Relaxed point defects in MgSiO3 (Cmcm)

Each is one defect in a periodic cell, named by the atoms that it adds and removes. Nearby atoms may have rearranged, and its site needn't be the most stable one. Unless it was free, the lattice is the bulk crystal's, which may come from another functional.

One interstitial K atom (KMg24O72Si24, charge +1), loosely relaxed in r2SCAN:
121
Lattice="8.0538 0 -6.6562 8.0538 0 6.6562 0 -9.0931 -6.6562" pbc="T T T"
O 6.663 -7.94 -10.306
O 9.402 -7.856 -10.331
Si 7.907 -9.075 -9.821
Si 10.899 -9.075 -9.822
O 8.053 -5.722 -9.634
O 2.707 -8.414 -8.368
O 6.692 -3.955 -8.356
Mg 8.039 -2.457 -8.372
O 5.375 -8.461 -8.321
O 13.429 -8.461 -8.321
O 8.044 -8.414 -8.274
O 10.76 -8.414 -8.274
Mg 4.051 -6.906 -8.345
Mg 6.699 -6.906 -8.297
Mg 9.402 -6.906 -8.309
Mg 12.106 -6.905 -8.298
O 9.402 -3.937 -8.341
O 8.071 -5.781 -7.045
O 10.734 -5.783 -7.045
O 5.386 -5.746 -7.026
Si 2.847 -9.075 -6.821
Si 6.703 -4.613 -6.673
Si 9.403 -4.618 -6.693
Si 12.1 -4.612 -6.673
Si 4.041 -4.58 -6.649
O 7.972 -3.508 -6.395
O 10.832 -3.506 -6.394
O 6.735 -7.986 -6.266
O 9.402 -7.996 -6.263
O 12.07 -7.988 -6.267
O 1.35 -7.86 -6.311
O 4.089 -7.939 -6.334
O 14.716 -7.938 -6.334
O 5.373 -3.437 -6.286
Mg 5.393 -6.771 -4.992
Mg 8.066 -6.753 -4.993
Mg 10.738 -6.754 -4.993
Mg 13.411 -6.772 -4.992
Mg 2.712 -6.679 -4.993
O 6.719 -5.266 -4.992
O 12.086 -5.266 -4.993
O 4.054 -5.233 -4.992
O 9.403 -5.209 -4.993
K 9.403 -2.396 -4.991
Mg 6.69 -2.275 -4.993
O 7.751 -0.573 -4.993
Mg 9.403 -0.053 -4.991
O 6.736 -7.987 -3.719
O 9.403 -7.996 -3.723
O 12.07 -7.987 -3.72
O 2.689 -3.424 -3.703
O 5.373 -3.437 -3.7
O 13.431 -3.438 -3.7
O 4.089 -7.94 -3.65
O 7.973 -3.506 -3.592
O 10.832 -3.507 -3.59
Si 1.348 -4.58 -3.339
Si 4.041 -4.579 -3.336
Si 6.705 -4.612 -3.312
Si 9.401 -4.617 -3.292
Si 12.101 -4.613 -3.312
Si 14.764 -4.58 -3.336
Si 5.315 -0.032 -3.33
O 2.698 -5.721 -2.978
O 5.387 -5.744 -2.959
O 13.419 -5.745 -2.959
O 4.004 -1.182 -2.957
O 9.402 -1.006 -2.98
O 8.071 -5.782 -2.94
O 10.733 -5.781 -2.941
O 6.681 -1.174 -2.905
O 12.125 -1.175 -2.904
O 8.045 -8.414 -1.711
Mg 6.699 -6.906 -1.688
Mg 9.402 -6.906 -1.677
O 4.059 -3.955 -1.7
Mg 2.711 -2.456 -1.713
Mg 5.376 -2.42 -1.666
Mg 13.429 -2.421 -1.664
O 6.692 -3.955 -1.629
O 12.112 -3.955 -1.629
O 9.403 -3.937 -1.644
Mg 8.039 -2.457 -1.614
Mg 10.765 -2.457 -1.615
O 5.365 -5.744 -0.369
O 8.053 -5.722 -0.352
O 10.752 -5.721 -0.352
O 4.071 -1.176 -0.424
O 6.747 -1.182 -0.372
O 9.402 -1.176 -0.404
O 12.058 -1.181 -0.371
O 14.733 -1.177 -0.425
O 1.349 -1.002 -0.346
Si 7.903 -9.076 -0.165
Si 6.71 -4.58 0.007
Si 9.402 -4.58 0.01
Si 5.436 -0.032 0.001
Si 8.074 -0.039 0.032
Si 10.73 -0.039 0.031
Si 13.37 -0.032 0.001
O 5.377 -3.438 0.37
O 8.062 -3.423 0.374
O 10.743 -3.424 0.374
Mg 8.039 -6.679 1.663
O 6.697 -5.233 1.664
O 9.403 -5.211 1.664
Mg 4.061 -2.275 1.664
Mg 9.403 -2.254 1.663
Mg 6.731 -2.239 1.663
Mg 12.074 -2.238 1.664
O 5.423 -0.708 1.664
O 8.081 -0.724 1.664
O 10.724 -0.723 1.663
O 13.383 -0.708 1.663
O 3.001 -0.574 1.665
O 8.061 -3.423 2.952
Si 5.437 -0.032 3.326
Si 8.075 -0.04 3.296
Si 10.731 -0.04 3.296
O 6.748 -1.182 3.699
O 9.403 -1.176 3.731

One interstitial K atom (KMg24O72Si24, charge -1), loosely relaxed in r2SCAN:
121
Lattice="8.0538 0 -6.6562 8.0538 0 6.6562 0 -9.0931 -6.6562" pbc="T T T"
O 6.717 -7.938 -10.368
O 9.432 -8.011 -10.331
Si 5.382 -9.087 -10.001
O 8.012 -5.716 -9.637
O 2.673 -8.518 -8.355
O 5.413 -8.432 -8.375
O 9.349 -3.957 -8.378
O 10.727 -8.469 -8.284
O 8.063 -8.411 -8.324
O 13.391 -8.411 -8.324
Mg 6.712 -6.898 -8.281
Mg 9.394 -6.938 -8.282
Mg 12.059 -6.937 -8.282
O 6.737 -3.825 -8.348
Mg 4.056 -6.966 -8.233
Mg 8.09 -2.289 -8.242
O 8.067 -5.678 -7.05
O 10.727 -5.726 -7.058
O 5.437 -5.56 -7.108
Si 9.4 -4.573 -6.667
Si 12.053 -4.573 -6.666
Si 6.721 -4.506 -6.678
Si 5.499 -8.966 -6.603
Si 15.956 -8.966 -6.603
O 6.929 -7.936 -6.278
O 9.441 -7.949 -6.279
O 12.013 -7.949 -6.28
O 14.526 -7.935 -6.278
O 4.63 -7.606 -6.317
O 10.727 -3.479 -6.27
O 5.364 -3.352 -6.289
O 8.073 -3.391 -6.307
K 2.674 -8.411 -5.824
Mg 8.065 -6.743 -5.014
Mg 10.727 -6.745 -4.974
Mg 13.389 -6.742 -5.014
O 4.067 -5.213 -5.007
O 6.731 -5.184 -5.009
O 9.389 -5.243 -4.998
O 12.064 -5.243 -4.998
Mg 9.328 -2.25 -5.007
Mg 6.68 -2.143 -4.962
Mg 5.443 -6.707 -4.863
Mg 16.01 -6.706 -4.864
O 8.014 -0.649 -4.927
Mg 2.673 -6.516 -4.683
O 10.726 -1.092 -4.57
O 2.673 -3.498 -3.87
O 3.968 -8.011 -3.675
O 6.683 -7.938 -3.712
O 9.391 -7.94 -3.721
O 12.063 -7.94 -3.721
O 10.726 -3.496 -3.667
O 5.363 -3.411 -3.738
O 8.06 -3.404 -3.719
O 13.393 -3.404 -3.719
Si 10.727 -9.089 -3.416
Si 1.25 -4.581 -3.371
Si 4.095 -4.581 -3.371
Si 8.018 -9.088 -3.345
Si 9.401 -4.591 -3.318
Si 12.052 -4.591 -3.318
Si 6.738 -4.519 -3.34
Si 14.715 -4.519 -3.34
Si 8.046 -0.023 -3.291
Si 10.727 -0.159 -3.189
O 2.672 -5.693 -2.951
O 5.387 -5.716 -2.981
O 8.039 -5.691 -2.966
O 13.414 -5.69 -2.966
O 4.059 -1.141 -3.024
O 10.726 -5.759 -2.926
O 6.676 -1.157 -2.943
O 9.278 -1.184 -2.762
O 12.176 -1.184 -2.763
Mg 2.672 -2.756 -2.214
O 7.988 -8.432 -1.719
O 4.05 -3.957 -1.721
O 9.376 -3.901 -1.667
O 12.076 -3.901 -1.667
O 6.662 -3.825 -1.692
Mg 8.023 -2.355 -1.652
Mg 10.726 -2.424 -1.656
Mg 13.43 -2.355 -1.651
Mg 9.344 -6.967 -1.577
Mg 6.688 -6.899 -1.625
Mg 5.309 -2.29 -1.586
Si 2.674 -0.989 -0.973
O 7.962 -5.561 -0.451
O 5.333 -5.678 -0.394
O 6.754 -1.117 -0.351
O 14.7 -1.117 -0.35
O 10.727 -5.743 -0.342
O 9.414 -1.159 -0.32
O 12.04 -1.159 -0.32
O 1.136 -1.013 -0.258
O 4.211 -1.013 -0.258
Si 9.354 -4.558 -0.031
Si 12.099 -4.558 -0.031
Si 6.679 -4.506 -0.022
Si 8.111 -0.004 0.004
Si 10.727 -0.007 0.019
Si 13.344 -0.004 0.004
O 8.772 -7.606 0.339
O 5.327 -3.391 0.349
O 10.726 -3.431 0.331
O 8.036 -3.352 0.367
O 6.669 -5.184 1.647
O 9.332 -5.213 1.649
Mg 9.365 -2.186 1.584
Mg 12.089 -2.185 1.584
Mg 4.072 -2.25 1.653
Mg 6.721 -2.144 1.693
O 8.059 -0.661 1.664
O 10.727 -0.686 1.661
O 13.395 -0.66 1.664
O 5.387 -0.649 1.73
O 8.036 -3.411 2.918
Si 5.355 -0.023 3.365
O 9.341 -1.141 3.632
O 6.724 -1.157 3.714

One interstitial K atom (KMg24O72Si24, atomic moments summing to 0.7 μB), loosely relaxed in r2SCAN:
121
Lattice="8.0538 0 -6.6562 8.0538 0 6.6562 0 -9.0931 -6.6562" pbc="T T T"
O 6.639 -7.942 -10.31
O 9.407 -7.836 -10.325
Si 7.889 -9.089 -9.814
Si 10.915 -9.089 -9.815
O 8.051 -5.715 -9.632
O 2.712 -8.411 -8.376
O 6.693 -3.951 -8.354
Mg 8.043 -2.446 -8.359
O 5.375 -8.456 -8.321
O 13.429 -8.457 -8.321
O 8.039 -8.413 -8.267
O 10.765 -8.413 -8.267
Mg 4.054 -6.911 -8.337
Mg 6.698 -6.912 -8.305
Mg 9.403 -6.919 -8.327
Mg 12.107 -6.912 -8.304
O 9.403 -3.936 -8.341
O 8.067 -5.783 -7.049
O 10.737 -5.781 -7.048
O 5.386 -5.742 -7.029
Si 2.861 -9.087 -6.828
Si 6.704 -4.616 -6.675
Si 9.4 -4.623 -6.695
Si 12.105 -4.618 -6.676
Si 4.042 -4.577 -6.649
O 7.972 -3.514 -6.393
O 10.833 -3.518 -6.395
O 6.742 -7.983 -6.263
O 9.403 -7.989 -6.26
O 12.061 -7.984 -6.263
O 4.113 -7.943 -6.332
O 14.691 -7.944 -6.333
O 1.351 -7.835 -6.318
O 5.373 -3.441 -6.283
Mg 5.391 -6.78 -4.993
Mg 8.066 -6.758 -4.993
Mg 10.739 -6.758 -4.992
Mg 13.413 -6.78 -4.993
Mg 2.716 -6.685 -4.993
O 6.718 -5.27 -4.992
O 12.087 -5.27 -4.993
O 4.055 -5.231 -4.992
O 9.403 -5.211 -4.993
K 9.401 -2.374 -4.995
Mg 6.689 -2.272 -4.992
O 7.76 -0.597 -4.993
Mg 9.402 -0.019 -4.994
O 6.742 -7.985 -3.722
O 9.402 -7.988 -3.725
O 12.062 -7.985 -3.722
O 4.113 -7.943 -3.653
O 2.691 -3.421 -3.707
O 5.372 -3.441 -3.702
O 13.432 -3.441 -3.702
O 7.972 -3.518 -3.591
O 10.832 -3.516 -3.591
Si 1.349 -4.574 -3.34
Si 4.042 -4.577 -3.335
Si 6.701 -4.617 -3.31
Si 9.403 -4.625 -3.29
Si 12.102 -4.617 -3.309
Si 14.764 -4.578 -3.335
Si 5.307 -0.032 -3.329
O 2.702 -5.714 -2.975
O 5.384 -5.744 -2.956
O 13.42 -5.744 -2.956
O 3.991 -1.179 -2.96
O 9.403 -1.023 -2.951
O 8.066 -5.782 -2.937
O 10.737 -5.783 -2.937
O 6.644 -1.183 -2.895
O 12.162 -1.183 -2.895
O 8.039 -8.412 -1.719
Mg 6.698 -6.912 -1.681
Mg 9.402 -6.918 -1.659
O 4.058 -3.95 -1.699
Mg 2.708 -2.445 -1.702
Mg 5.375 -2.415 -1.664
Mg 13.43 -2.415 -1.664
O 6.693 -3.951 -1.631
O 12.112 -3.95 -1.631
O 9.402 -3.937 -1.644
Mg 8.043 -2.446 -1.625
Mg 10.761 -2.446 -1.627
O 5.367 -5.746 -0.374
O 8.049 -5.713 -0.354
O 10.757 -5.713 -0.355
O 4.107 -1.182 -0.432
O 6.761 -1.179 -0.368
O 9.403 -1.172 -0.393
O 12.044 -1.18 -0.369
O 14.696 -1.181 -0.433
O 1.349 -1.023 -0.378
Si 7.89 -9.089 -0.172
Si 6.708 -4.577 0.006
Si 9.403 -4.575 0.011
Si 5.446 -0.032 0.001
Si 8.078 -0.035 0.033
Si 10.727 -0.036 0.032
Si 13.357 -0.032 0.001
O 5.378 -3.44 0.374
O 8.06 -3.422 0.378
O 10.745 -3.421 0.377
Mg 8.036 -6.686 1.663
O 6.697 -5.232 1.664
O 9.403 -5.206 1.664
Mg 4.062 -2.27 1.664
Mg 6.734 -2.231 1.664
Mg 9.402 -2.244 1.663
Mg 12.07 -2.231 1.663
O 5.43 -0.71 1.664
O 8.082 -0.719 1.664
O 10.723 -0.719 1.664
O 13.375 -0.71 1.664
O 2.99 -0.596 1.666
O 8.061 -3.421 2.95
Si 5.445 -0.032 3.327
Si 8.079 -0.036 3.294
Si 10.725 -0.036 3.295
O 6.761 -1.179 3.696
O 9.402 -1.173 3.72
